Relaxed structures from a DFT study of O on Se's site in free-standing monolayer 2H-MoSe2

They can include metastable forms and reference structures, such as a clean host or a free molecule. Learned potentials proposed many of the starting structures, and made any amorphous part.

A slab (Mo36OSe71, charge +2, net moment 2 μB), relaxed in r2SCAN+rVV10:
108
Lattice="19.822 0 0 -9.911 17.1663 0 0 0 19" pbc="T T F"
Se 0 1.907 7.691
Se 3.3 1.921 7.912
Se 16.524 1.921 7.915
Se -1.66 4.757 7.913
Se 1.662 4.757 7.912
Se 0.001 7.632 7.946
Se -8.274 16.21 7.913
Se -4.952 16.212 7.945
Se 4.955 16.212 7.949
Se 8.273 16.21 7.915
Se 6.606 1.912 7.966
Se 9.913 1.912 7.984
Se 13.219 1.912 7.969
Se 4.962 4.772 7.957
Se 8.261 4.77 7.983
Se 11.563 4.77 7.984
Se 14.862 4.772 7.959
Se -3.305 7.624 7.967
Se 3.307 7.625 7.966
Se 6.61 7.63 7.983
Se 9.912 7.629 7.991
Se 13.214 7.629 7.984
Se -4.958 10.488 7.983
Se -1.653 10.49 7.973
Se 1.655 10.49 7.974
Se 4.96 10.489 7.984
Se 8.261 10.489 7.984
Se 11.562 10.489 7.984
Se 9.912 13.346 7.958
Se -6.612 13.352 7.965
Se -3.304 13.351 7.974
Se 0.002 13.352 7.979
Se 3.307 13.351 7.975
Se 6.613 13.352 7.967
Se -1.65 16.215 7.973
Se 1.653 16.215 7.975
Mo 0.001 0.126 9.503
Mo -1.542 2.798 9.504
Mo 1.544 2.798 9.502
Mo 3.281 0.014 9.573
Mo 6.595 0.003 9.622
Mo 9.912 0.001 9.638
Mo 13.229 0.003 9.625
Mo 16.543 0.014 9.577
Mo 4.93 2.864 9.608
Mo 8.25 2.862 9.639
Mo 11.574 2.862 9.641
Mo 14.894 2.864 9.611
Mo -3.291 5.698 9.61
Mo 0.001 5.695 9.575
Mo 3.293 5.698 9.608
Mo 6.601 5.718 9.638
Mo 9.912 5.719 9.649
Mo 13.223 5.718 9.64
Mo -4.95 8.574 9.639
Mo -1.647 8.57 9.623
Mo 1.649 8.57 9.623
Mo 4.952 8.574 9.639
Mo 8.257 8.584 9.648
Mo 11.566 8.584 9.648
Mo -3.303 11.444 9.636
Mo 0.001 11.438 9.635
Mo 3.305 11.444 9.638
Mo -6.612 11.453 9.639
Mo 6.614 11.453 9.64
Mo 9.912 11.453 9.639
Mo -8.272 14.326 9.608
Mo -4.965 14.316 9.622
Mo -1.655 14.309 9.634
Mo 1.658 14.308 9.636
Mo 4.967 14.315 9.625
Mo 8.275 14.326 9.61
O 0.001 1.907 10.53
Se 3.198 1.916 11.223
Se 16.627 1.917 11.226
Se -1.604 4.672 11.225
Se 1.608 4.671 11.224
Se -8.32 16.301 11.223
Se 8.322 16.3 11.224
Se 6.572 1.909 11.283
Se 9.912 1.908 11.297
Se 13.252 1.909 11.286
Se 4.93 4.753 11.282
Se 8.25 4.764 11.304
Se 11.573 4.765 11.305
Se 14.894 4.754 11.284
Se -3.286 7.598 11.284
Se 0.001 7.583 11.266
Se 3.288 7.597 11.283
Se 6.6 7.623 11.304
Se 9.912 7.63 11.309
Se 13.224 7.624 11.304
Se -4.955 10.491 11.296
Se -1.65 10.476 11.291
Se 1.652 10.476 11.291
Se 4.957 10.49 11.297
Se 8.261 10.5 11.304
Se 11.563 10.501 11.303
Se -6.625 13.382 11.284
Se -3.315 13.36 11.29
Se 0 13.351 11.292
Se 3.317 13.359 11.292
Se 6.627 13.382 11.286
Se 9.913 13.382 11.283
Se -4.994 16.236 11.265
Se -1.664 16.219 11.291
Se 1.665 16.219 11.293
Se 4.997 16.236 11.268

A slab (Mo36OSe71, charge +1, net moment 1 μB), relaxed in r2SCAN+rVV10:
108
Lattice="19.822 0 0 -9.911 17.1663 0 0 0 19" pbc="T T F"
Se 0.001 1.909 7.693
Se 3.302 1.92 7.914
Se 16.522 1.92 7.914
Se -1.659 4.756 7.912
Se 1.66 4.757 7.912
Se 0.001 7.634 7.948
Se -8.275 16.21 7.915
Se -4.951 16.214 7.946
Se 4.953 16.213 7.946
Se 8.276 16.21 7.915
Se 6.603 1.911 7.967
Se 9.912 1.914 7.982
Se 13.22 1.91 7.967
Se 4.963 4.774 7.959
Se 8.263 4.768 7.985
Se 11.56 4.769 7.985
Se 14.861 4.774 7.959
Se -3.308 7.623 7.967
Se 3.309 7.622 7.967
Se 6.608 7.629 7.985
Se 9.912 7.631 7.992
Se 13.215 7.628 7.985
Se -4.958 10.491 7.983
Se -1.652 10.488 7.974
Se 1.653 10.489 7.974
Se 4.96 10.49 7.983
Se 8.263 10.487 7.985
Se 11.56 10.487 7.985
Se -3.307 13.349 7.974
Se 3.308 13.348 7.974
Se 9.912 13.347 7.96
Se -6.611 13.35 7.968
Se 0.001 13.354 7.977
Se 6.612 13.351 7.968
Se -1.649 16.213 7.975
Se 1.65 16.214 7.975
Mo 0 0.129 9.505
Mo -1.546 2.799 9.501
Mo 1.548 2.8 9.501
Mo 3.279 0.011 9.573
Mo 6.597 0.003 9.622
Mo 9.911 0.005 9.635
Mo 13.227 0.002 9.622
Mo 16.543 0.011 9.573
Mo 4.93 2.867 9.608
Mo 8.249 2.858 9.638
Mo 11.575 2.859 9.638
Mo 14.893 2.867 9.608
Mo -3.289 5.695 9.607
Mo 0 5.695 9.573
Mo 3.29 5.695 9.607
Mo 6.604 5.717 9.638
Mo 9.911 5.723 9.648
Mo 13.22 5.717 9.638
Mo -4.95 8.578 9.638
Mo -1.651 8.568 9.622
Mo 1.653 8.568 9.621
Mo 4.951 8.578 9.638
Mo 8.256 8.582 9.648
Mo 11.568 8.583 9.648
Mo -3.301 11.442 9.636
Mo 0 11.443 9.633
Mo 3.303 11.441 9.636
Mo 6.616 11.451 9.638
Mo 9.911 11.455 9.639
Mo 13.208 11.45 9.639
Mo -8.272 14.327 9.609
Mo -4.965 14.319 9.622
Mo -1.658 14.305 9.633
Mo 1.659 14.306 9.633
Mo 4.966 14.319 9.622
Mo 8.274 14.326 9.609
O 0.001 1.912 10.526
Se 3.2 1.916 11.22
Se 16.623 1.916 11.221
Se -1.604 4.671 11.222
Se 1.605 4.671 11.222
Se -8.32 16.3 11.223
Se 8.321 16.3 11.222
Se 6.57 1.908 11.281
Se 9.912 1.91 11.295
Se 13.253 1.907 11.281
Se 4.931 4.755 11.28
Se 8.252 4.762 11.301
Se 11.571 4.763 11.301
Se 14.893 4.755 11.28
Se -3.288 7.596 11.28
Se 0.001 7.585 11.262
Se 3.289 7.596 11.28
Se 6.597 7.623 11.301
Se 9.912 7.631 11.307
Se 13.226 7.622 11.301
Se -4.955 10.492 11.294
Se -1.648 10.475 11.287
Se 1.649 10.475 11.287
Se 4.957 10.492 11.294
Se 8.262 10.499 11.301
Se 11.561 10.499 11.301
Se -6.624 13.38 11.281
Se -3.317 13.358 11.287
Se 0.001 13.354 11.29
Se 3.318 13.358 11.287
Se 6.625 13.381 11.281
Se 9.912 13.384 11.281
Se -4.993 16.238 11.264
Se -1.662 16.217 11.287
Se 1.663 16.218 11.287
Se 4.995 16.238 11.264

A slab (Mo36OSe71), relaxed in r2SCAN+rVV10:
108
Lattice="19.822 0 0 -9.911 17.1663 0 0 0 19" pbc="T T F"
Se 0.003 1.907 7.709
Se 3.297 1.92 7.926
Se 16.529 1.92 7.923
Se -1.657 4.754 7.924
Se 1.659 4.754 7.925
Se 0.001 7.629 7.949
Se -8.272 16.214 7.926
Se 4.957 16.212 7.948
Se 8.277 16.213 7.924
Se 6.601 1.911 7.968
Se 9.912 1.909 7.974
Se 13.223 1.911 7.965
Se 4.959 4.77 7.961
Se 8.259 4.768 7.977
Se 11.564 4.768 7.975
Se 14.865 4.769 7.959
Se -3.303 7.621 7.966
Se 3.304 7.621 7.967
Se 6.607 7.629 7.977
Se 9.911 7.629 7.979
Se 13.215 7.629 7.975
Se -4.958 10.489 7.975
Se -1.653 10.488 7.969
Se 1.654 10.488 7.969
Se 4.958 10.488 7.975
Se 8.26 10.49 7.976
Se 11.563 10.491 7.977
Se 9.912 13.348 7.96
Se -6.614 13.355 7.967
Se -3.306 13.351 7.97
Se 0 13.351 7.969
Se 3.307 13.351 7.968
Se 6.615 13.355 7.966
Se -4.954 16.212 7.95
Se -1.653 16.215 7.969
Se 1.653 16.214 7.968
Mo 0.002 0.123 9.516
Mo -1.544 2.799 9.514
Mo 1.547 2.799 9.517
Mo 3.284 0.013 9.582
Mo 6.596 0.003 9.62
Mo 9.912 0.001 9.627
Mo 13.228 0.003 9.617
Mo 16.542 0.013 9.579
Mo 4.931 2.865 9.612
Mo 8.252 2.86 9.63
Mo 11.573 2.859 9.629
Mo 14.895 2.863 9.609
Mo 0 5.697 9.581
Mo 3.294 5.696 9.611
Mo 6.602 5.718 9.63
Mo 9.912 5.72 9.634
Mo 13.222 5.718 9.628
Mo 16.53 5.697 9.609
Mo -4.95 8.576 9.63
Mo -1.648 8.57 9.619
Mo 1.649 8.57 9.619
Mo 4.951 8.576 9.631
Mo 8.259 8.583 9.635
Mo 11.565 8.583 9.634
Mo -3.305 11.443 9.628
Mo 0 11.441 9.625
Mo 3.306 11.443 9.627
Mo -6.61 11.452 9.631
Mo 6.611 11.451 9.63
Mo 9.911 11.451 9.63
Mo -4.964 14.314 9.62
Mo -1.654 14.306 9.625
Mo 1.655 14.306 9.624
Mo 4.966 14.314 9.618
Mo 8.277 14.327 9.61
Mo 11.547 14.326 9.611
O 0.002 1.907 10.54
Se 3.205 1.916 11.23
Se 16.62 1.914 11.228
Se -1.608 4.677 11.228
Se 1.608 4.676 11.229
Se -8.315 16.296 11.229
Se 8.318 16.296 11.228
Se 6.579 1.908 11.277
Se 9.913 1.906 11.284
Se 13.247 1.908 11.274
Se 4.937 4.757 11.279
Se 8.255 4.764 11.289
Se 11.571 4.764 11.287
Se 14.888 4.756 11.276
Se -3.289 7.602 11.275
Se 0 7.591 11.263
Se 3.29 7.602 11.276
Se 6.602 7.626 11.289
Se 9.912 7.629 11.291
Se 13.221 7.625 11.288
Se -4.955 10.489 11.285
Se -1.65 10.479 11.279
Se 1.651 10.48 11.279
Se 4.956 10.491 11.285
Se 8.259 10.497 11.289
Se 11.563 10.497 11.288
Se -6.623 13.377 11.277
Se -3.312 13.357 11.279
Se 0.001 13.351 11.28
Se 3.313 13.358 11.278
Se 6.624 13.378 11.275
Se 9.911 13.375 11.279
Se -4.987 16.232 11.264
Se -1.66 16.216 11.279
Se 1.663 16.216 11.278
Se 4.99 16.231 11.261

A slab (Mo36OSe71), relaxed in HSE06:
108
Lattice="19.6876 0 0 -9.8438 17.05 0 0 0 19" pbc="T T F"
Se 0.001 1.894 7.71
Se 3.275 1.909 7.922
Se 16.413 1.907 7.921
Se -1.649 4.724 7.922
Se 1.648 4.724 7.922
Se -8.217 16.103 7.921
Se 8.219 16.101 7.922
Se 6.559 1.899 7.971
Se 9.844 1.898 7.984
Se 13.129 1.899 7.971
Se 4.928 4.74 7.962
Se 8.205 4.737 7.986
Se 11.483 4.737 7.986
Se 14.76 4.74 7.962
Se -3.283 7.572 7.971
Se 0 7.581 7.951
Se 3.283 7.572 7.971
Se 6.564 7.579 7.986
Se 9.844 7.578 7.992
Se 13.123 7.579 7.986
Se -4.925 10.418 7.984
Se -1.643 10.418 7.977
Se 1.642 10.419 7.977
Se 4.925 10.418 7.984
Se 8.203 10.417 7.986
Se 11.484 10.418 7.986
Se -6.569 13.262 7.971
Se -3.283 13.259 7.977
Se 0 13.261 7.979
Se 3.283 13.26 7.977
Se 6.569 13.262 7.971
Se 9.844 13.254 7.962
Se -4.919 16.101 7.95
Se -1.641 16.105 7.977
Se 1.64 16.105 7.977
Se 4.919 16.101 7.95
Mo 0.001 0.121 9.505
Mo -1.536 2.781 9.505
Mo 1.536 2.781 9.506
Mo 3.261 0.013 9.571
Mo 6.549 0.004 9.615
Mo 9.843 0.002 9.628
Mo 13.138 0.003 9.615
Mo 16.427 0.012 9.571
Mo 4.896 2.847 9.603
Mo 8.195 2.841 9.631
Mo 11.493 2.841 9.631
Mo 14.793 2.846 9.603
Mo -0.001 5.659 9.572
Mo 3.272 5.658 9.603
Mo 6.556 5.68 9.63
Mo 9.844 5.682 9.64
Mo 13.131 5.68 9.63
Mo 16.416 5.658 9.603
Mo -4.918 8.518 9.631
Mo -1.637 8.512 9.616
Mo 1.637 8.512 9.616
Mo 4.917 8.518 9.631
Mo 8.202 8.525 9.64
Mo 11.485 8.526 9.64
Mo -6.567 11.374 9.631
Mo -3.283 11.365 9.628
Mo 0 11.363 9.626
Mo 3.283 11.366 9.628
Mo 6.566 11.374 9.631
Mo 9.843 11.374 9.63
Mo -4.931 14.218 9.616
Mo -1.644 14.21 9.626
Mo 1.643 14.21 9.626
Mo 4.931 14.218 9.616
Mo 8.22 14.229 9.603
Mo 11.467 14.23 9.603
O 0.001 1.894 10.519
Se 3.182 1.903 11.211
Se 16.506 1.902 11.211
Se -1.598 4.646 11.211
Se 1.597 4.645 11.212
Se 4.957 16.123 11.25
Se -8.259 16.186 11.211
Se 8.261 16.185 11.211
Se 6.528 1.896 11.265
Se 9.844 1.894 11.278
Se 13.159 1.896 11.265
Se 4.899 4.723 11.266
Se 8.195 4.732 11.284
Se 11.493 4.731 11.284
Se 14.789 4.723 11.266
Se -3.266 7.547 11.265
Se 0 7.537 11.251
Se 3.266 7.548 11.265
Se 6.555 7.573 11.284
Se 9.844 7.578 11.29
Se 13.133 7.573 11.284
Se -4.922 10.419 11.279
Se -1.64 10.406 11.271
Se 1.64 10.407 11.271
Se 4.922 10.419 11.279
Se 8.203 10.428 11.284
Se 11.484 10.429 11.284
Se -6.581 13.29 11.265
Se -3.292 13.268 11.271
Se 0 13.261 11.274
Se 3.292 13.268 11.271
Se 6.581 13.29 11.265
Se 9.844 13.288 11.266
Se -4.957 16.123 11.25
Se -1.653 16.108 11.271
Se 1.652 16.108 11.271

A slab (Mo36OSe71, charge -1, net moment 1 μB), relaxed in r2SCAN+rVV10:
108
Lattice="19.822 0 0 -9.911 17.1663 0 0 0 19" pbc="T T F"
Se -0.002 1.906 7.692
Se 3.3 1.921 7.919
Se 16.52 1.919 7.917
Se -1.662 4.758 7.917
Se 1.662 4.76 7.919
Se -8.274 16.208 7.919
Se 8.27 16.205 7.919
Se 6.606 1.911 7.973
Se 9.91 1.91 7.989
Se 13.216 1.91 7.974
Se 4.964 4.772 7.965
Se 8.261 4.768 7.993
Se 11.561 4.769 7.993
Se 14.859 4.772 7.967
Se -3.307 7.625 7.974
Se -0.001 7.635 7.952
Se 3.306 7.625 7.973
Se 6.61 7.63 7.993
Se 9.91 7.628 8
Se 13.212 7.629 7.994
Se -4.959 10.488 7.989
Se -1.655 10.489 7.981
Se 1.653 10.491 7.98
Se 4.958 10.488 7.99
Se 8.259 10.486 7.993
Se 11.563 10.487 7.993
Se -6.613 13.349 7.974
Se -3.305 13.349 7.981
Se 3.303 13.348 7.981
Se 6.612 13.349 7.973
Se 9.91 13.341 7.965
Se -0.002 13.351 7.982
Se -4.953 16.21 7.953
Se -1.652 16.213 7.981
Se 1.65 16.214 7.981
Se 4.949 16.208 7.952
Mo -0.002 0.124 9.501
Mo -1.548 2.798 9.499
Mo 1.541 2.798 9.501
Mo 3.279 0.013 9.573
Mo 6.594 0.003 9.624
Mo 9.91 0.001 9.639
Mo 13.227 0.003 9.624
Mo 16.538 0.012 9.573
Mo 4.931 2.864 9.61
Mo 8.251 2.858 9.642
Mo 11.571 2.858 9.642
Mo 14.893 2.86 9.61
Mo -3.291 5.698 9.61
Mo -0.001 5.697 9.573
Mo 3.295 5.699 9.608
Mo 6.601 5.717 9.641
Mo 13.22 5.717 9.641
Mo -4.95 8.576 9.642
Mo -1.649 8.569 9.623
Mo 1.649 8.571 9.623
Mo 4.949 8.574 9.642
Mo -3.306 11.442 9.639
Mo -0.001 11.442 9.635
Mo 3.304 11.443 9.638
Mo -6.61 11.451 9.642
Mo 6.61 11.452 9.642
Mo 9.91 11.45 9.641
Mo -4.966 14.313 9.624
Mo -1.655 14.306 9.636
Mo 1.652 14.305 9.636
Mo 4.965 14.312 9.623
Mo 8.273 14.323 9.609
Mo 11.547 14.324 9.61
Mo 9.91 5.72 9.653
Mo 8.258 8.582 9.652
Mo 11.563 8.582 9.653
O -0.005 1.908 10.52
Se 3.197 1.917 11.216
Se 16.625 1.914 11.218
Se -1.606 4.671 11.217
Se 1.608 4.673 11.215
Se -8.322 16.3 11.216
Se 8.318 16.296 11.216
Se 6.572 1.907 11.28
Se 9.91 1.906 11.295
Se 13.25 1.906 11.279
Se 4.929 4.754 11.278
Se 8.25 4.761 11.301
Se 11.572 4.762 11.301
Se 14.892 4.752 11.277
Se -3.286 7.598 11.279
Se 0 7.585 11.26
Se 3.286 7.597 11.279
Se 6.598 7.623 11.301
Se 9.91 7.628 11.308
Se 13.224 7.623 11.3
Se -4.956 10.49 11.295
Se -1.651 10.476 11.286
Se 1.65 10.477 11.286
Se 4.954 10.49 11.294
Se 8.258 10.499 11.301
Se 11.563 10.5 11.301
Se -6.626 13.38 11.279
Se -3.315 13.359 11.286
Se -0.002 13.351 11.29
Se 3.314 13.358 11.286
Se 6.625 13.381 11.28
Se 9.909 13.38 11.278
Se -4.997 16.235 11.26
Se -1.665 16.217 11.286
Se 1.664 16.217 11.286
Se 4.993 16.233 11.26

A slab (Mo36OSe71, charge -2), relaxed in r2SCAN+rVV10:
108
Lattice="19.822 0 0 -9.911 17.1663 0 0 0 19" pbc="T T F"
Se -0.001 1.909 7.69
Se 3.301 1.923 7.921
Se 16.519 1.922 7.921
Se -1.664 4.762 7.92
Se 1.663 4.762 7.92
Se -8.274 16.207 7.921
Se 8.271 16.207 7.921
Se 6.605 1.913 7.976
Se 9.91 1.912 7.995
Se 13.215 1.912 7.976
Se 4.962 4.774 7.971
Se 8.261 4.77 7.999
Se 11.559 4.77 7.999
Se 14.858 4.774 7.971
Se -3.308 7.627 7.976
Se -0.001 7.636 7.956
Se 3.306 7.628 7.976
Se 6.609 7.632 7.999
Se 9.91 7.63 8.003
Se 13.212 7.632 7.999
Se -4.959 10.489 7.995
Se -1.654 10.492 7.986
Se 1.652 10.492 7.986
Se 4.957 10.49 7.995
Se 8.258 10.488 7.999
Se 11.562 10.488 7.998
Se 9.91 13.343 7.971
Se -6.613 13.351 7.975
Se -3.306 13.352 7.986
Se -0.001 13.353 7.985
Se 3.303 13.351 7.986
Se 6.61 13.351 7.976
Se -4.953 16.211 7.957
Se -1.652 16.215 7.986
Se 1.65 16.215 7.986
Se 4.95 16.211 7.957
Mo -0.002 0.128 9.499
Mo -1.543 2.799 9.499
Mo 1.541 2.8 9.499
Mo 3.278 0.015 9.573
Mo 6.594 0.008 9.625
Mo 9.91 0.002 9.641
Mo 13.226 0.008 9.626
Mo 16.541 0.014 9.574
Mo 4.933 2.862 9.612
Mo 8.247 2.858 9.644
Mo 11.573 2.858 9.644
Mo 14.888 2.862 9.612
Mo -3.293 5.704 9.611
Mo -0.001 5.696 9.573
Mo 3.292 5.704 9.612
Mo 6.6 5.719 9.644
Mo 13.22 5.719 9.644
Mo -4.947 8.576 9.644
Mo -1.652 8.57 9.625
Mo 1.65 8.57 9.625
Mo 4.946 8.576 9.644
Mo -3.306 11.445 9.641
Mo -0.001 11.446 9.638
Mo 3.303 11.445 9.641
Mo -6.611 11.456 9.644
Mo 6.609 11.457 9.644
Mo 9.91 11.452 9.644
Mo -8.271 14.325 9.611
Mo -4.969 14.314 9.625
Mo -1.653 14.306 9.638
Mo 1.65 14.306 9.638
Mo 4.967 14.314 9.626
Mo 8.269 14.324 9.612
Mo 9.91 5.725 9.655
Mo 8.26 8.583 9.655
Mo 11.56 8.583 9.655
O -0.002 1.909 10.515
Se 3.195 1.919 11.214
Se 16.625 1.918 11.215
Se -1.608 4.672 11.215
Se 1.606 4.672 11.215
Se -8.323 16.301 11.214
Se 8.32 16.3 11.214
Se 6.57 1.908 11.282
Se 9.91 1.907 11.295
Se 13.25 1.908 11.281
Se 4.927 4.754 11.277
Se 8.249 4.763 11.3
Se 11.571 4.763 11.3
Se 14.893 4.754 11.277
Se -3.287 7.599 11.281
Se -0.001 7.583 11.259
Se 3.285 7.599 11.281
Se 6.597 7.625 11.3
Se 9.91 7.63 11.31
Se 13.223 7.625 11.3
Se -4.956 10.492 11.294
Se -1.651 10.477 11.285
Se 1.648 10.477 11.285
Se 4.954 10.492 11.294
Se 8.258 10.502 11.3
Se 11.563 10.501 11.3
Se -6.627 13.383 11.282
Se -3.317 13.362 11.285
Se -0.001 13.353 11.292
Se 3.314 13.362 11.285
Se 6.624 13.383 11.282
Se 9.91 13.383 11.277
Se -4.998 16.238 11.258
Se -1.667 16.219 11.286
Se 1.664 16.219 11.286
Se 4.995 16.237 11.259

A slab (Mo36OSe71, charge -2, net moment 2 μB), relaxed in r2SCAN+rVV10:
108
Lattice="19.822 0 0 -9.911 17.1663 0 0 0 19" pbc="T T F"
Se -0.003 1.905 7.69
Se 3.3 1.919 7.921
Se 16.516 1.919 7.921
Se -1.666 4.758 7.921
Se 1.661 4.758 7.921
Se -8.275 16.204 7.921
Se 8.268 16.204 7.921
Se 6.603 1.909 7.976
Se 9.908 1.908 7.994
Se 13.212 1.909 7.976
Se 4.96 4.771 7.971
Se 8.259 4.767 7.998
Se 11.557 4.767 7.998
Se 14.856 4.77 7.971
Se -3.31 7.624 7.976
Se -0.003 7.633 7.957
Se 3.304 7.624 7.976
Se 6.606 7.629 7.998
Se 9.908 7.627 8.003
Se 13.209 7.629 7.998
Se -4.961 10.486 7.995
Se -1.656 10.488 7.986
Se 1.65 10.488 7.986
Se 4.955 10.487 7.995
Se 8.255 10.485 7.998
Se 11.56 10.485 7.998
Se -6.614 13.348 7.976
Se -3.307 13.348 7.985
Se -0.003 13.349 7.986
Se 3.301 13.348 7.986
Se 6.608 13.348 7.976
Se 9.908 13.34 7.971
Se -4.954 16.207 7.957
Se -1.654 16.211 7.986
Se 1.648 16.211 7.985
Se 4.948 16.207 7.957
Mo -0.003 0.124 9.499
Mo -1.545 2.795 9.499
Mo 1.539 2.795 9.5
Mo 3.277 0.011 9.574
Mo 6.592 0.004 9.625
Mo 13.223 0.004 9.625
Mo 16.538 0.011 9.574
Mo 4.932 2.859 9.612
Mo 8.245 2.855 9.644
Mo 11.571 2.855 9.644
Mo 14.884 2.858 9.612
Mo -0.003 5.693 9.574
Mo 3.29 5.702 9.612
Mo 6.598 5.716 9.643
Mo 13.218 5.716 9.643
Mo 16.526 5.701 9.612
Mo -4.95 8.573 9.644
Mo -1.655 8.567 9.626
Mo 1.649 8.567 9.626
Mo 4.943 8.573 9.644
Mo -3.307 11.441 9.641
Mo -0.003 11.442 9.638
Mo 3.301 11.441 9.641
Mo 9.908 11.449 9.643
Mo -6.613 11.453 9.644
Mo 6.606 11.453 9.644
Mo -4.97 14.31 9.625
Mo -1.655 14.303 9.638
Mo 1.649 14.303 9.638
Mo 4.964 14.31 9.626
Mo 8.266 14.321 9.612
Mo 11.549 14.321 9.612
Mo -0.003 17.164 9.641
Mo 9.908 5.721 9.655
Mo 8.258 8.58 9.655
Mo 11.558 8.58 9.655
O -0.004 1.905 10.517
Se 3.194 1.915 11.215
Se 16.622 1.915 11.215
Se -1.611 4.669 11.215
Se 1.605 4.668 11.215
Se -8.325 16.298 11.215
Se 8.318 16.297 11.215
Se 6.569 1.905 11.281
Se 9.908 1.904 11.294
Se 13.247 1.905 11.281
Se 4.926 4.751 11.277
Se 8.247 4.76 11.3
Se 11.568 4.76 11.3
Se 14.89 4.75 11.277
Se -3.289 7.597 11.281
Se -0.003 7.58 11.259
Se 3.283 7.596 11.282
Se 6.595 7.622 11.3
Se 9.908 7.627 11.31
Se 13.221 7.622 11.3
Se -4.958 10.489 11.294
Se -1.653 10.474 11.286
Se 1.647 10.474 11.286
Se 4.951 10.489 11.294
Se 8.255 10.499 11.3
Se 11.56 10.498 11.3
Se -0.003 13.349 11.292
Se -6.628 13.38 11.281
Se -3.318 13.358 11.286
Se 3.311 13.358 11.286
Se 6.622 13.38 11.281
Se 9.908 13.38 11.277
Se -4.999 16.234 11.259
Se -1.668 16.215 11.286
Se 1.662 16.215 11.286
Se 4.993 16.233 11.259

A slab (Mo36OSe71), relaxed in rev-vdW-DF2:
108
Lattice="19.8217 0 0 -9.9108 17.1661 0 0 0 19" pbc="T T F"
Se 0.001 1.907 7.685
Se 3.3 1.921 7.903
Se 13.218 1.912 7.95
Se 16.523 1.921 7.899
Se -1.661 4.758 7.9
Se 1.661 4.758 7.902
Se 4.961 4.772 7.944
Se 14.86 4.772 7.942
Se 0 7.633 7.931
Se 9.911 13.344 7.943
Se -8.272 16.21 7.903
Se -4.952 16.211 7.932
Se 4.953 16.211 7.929
Se 8.274 16.21 7.901
Se 6.604 1.912 7.952
Se 9.91 1.911 7.964
Se 8.26 4.77 7.967
Se 11.561 4.77 7.965
Se -3.307 7.624 7.951
Se 3.305 7.624 7.952
Se 6.608 7.63 7.967
Se 9.91 7.63 7.972
Se 13.212 7.63 7.965
Se -4.96 10.489 7.964
Se -1.655 10.49 7.957
Se 1.653 10.49 7.957
Se 4.958 10.488 7.964
Se 8.259 10.488 7.966
Se 11.561 10.489 7.967
Se 3.305 13.35 7.956
Se -6.614 13.352 7.952
Se -3.306 13.35 7.958
Se -0.001 13.351 7.959
Se 6.613 13.352 7.951
Se -1.652 16.215 7.957
Se 1.651 16.214 7.956
Mo 0.001 0.121 9.507
Mo -1.547 2.801 9.505
Mo 1.548 2.801 9.508
Mo 3.283 0.013 9.574
Mo 6.594 0.004 9.62
Mo 9.911 0.002 9.631
Mo 13.227 0.004 9.617
Mo 16.54 0.013 9.572
Mo 4.93 2.865 9.608
Mo 8.251 2.861 9.634
Mo 11.571 2.861 9.633
Mo 14.893 2.864 9.605
Mo -0.001 5.698 9.573
Mo 3.293 5.698 9.608
Mo 6.601 5.719 9.634
Mo 9.911 5.721 9.642
Mo 13.22 5.718 9.632
Mo 16.528 5.698 9.606
Mo -4.952 8.576 9.633
Mo -1.649 8.57 9.619
Mo 1.648 8.57 9.619
Mo 4.95 8.576 9.635
Mo 8.257 8.584 9.643
Mo 11.563 8.584 9.642
Mo -3.306 11.443 9.632
Mo -0.001 11.441 9.629
Mo 3.305 11.443 9.631
Mo -6.611 11.452 9.634
Mo 6.611 11.451 9.634
Mo 9.91 11.451 9.634
Mo -4.966 14.315 9.62
Mo -1.655 14.307 9.629
Mo 1.654 14.307 9.628
Mo 4.965 14.315 9.618
Mo 8.275 14.327 9.607
Mo 11.546 14.326 9.608
O 0.001 1.908 10.536
Se 3.203 1.917 11.237
Se 16.619 1.915 11.235
Se -1.61 4.678 11.236
Se 1.607 4.677 11.237
Se -8.317 16.297 11.236
Se 8.317 16.296 11.236
Se 6.574 1.909 11.293
Se 9.912 1.907 11.304
Se 13.248 1.909 11.289
Se 4.933 4.756 11.293
Se 8.252 4.764 11.31
Se 11.571 4.764 11.309
Se 14.889 4.755 11.29
Se -3.289 7.599 11.291
Se -0.001 7.587 11.276
Se 3.287 7.6 11.292
Se 6.599 7.625 11.31
Se 9.911 7.629 11.315
Se 13.221 7.624 11.309
Se -4.956 10.49 11.305
Se -1.652 10.477 11.297
Se 1.65 10.478 11.297
Se 4.955 10.491 11.304
Se 8.259 10.499 11.31
Se 11.561 10.499 11.31
Se -6.626 13.38 11.292
Se -3.315 13.358 11.297
Se 0 13.351 11.3
Se 3.314 13.359 11.296
Se 6.625 13.381 11.291
Se 9.91 13.378 11.292
Se -4.992 16.234 11.277
Se -1.663 16.218 11.297
Se 1.664 16.218 11.296
Se 4.993 16.234 11.273
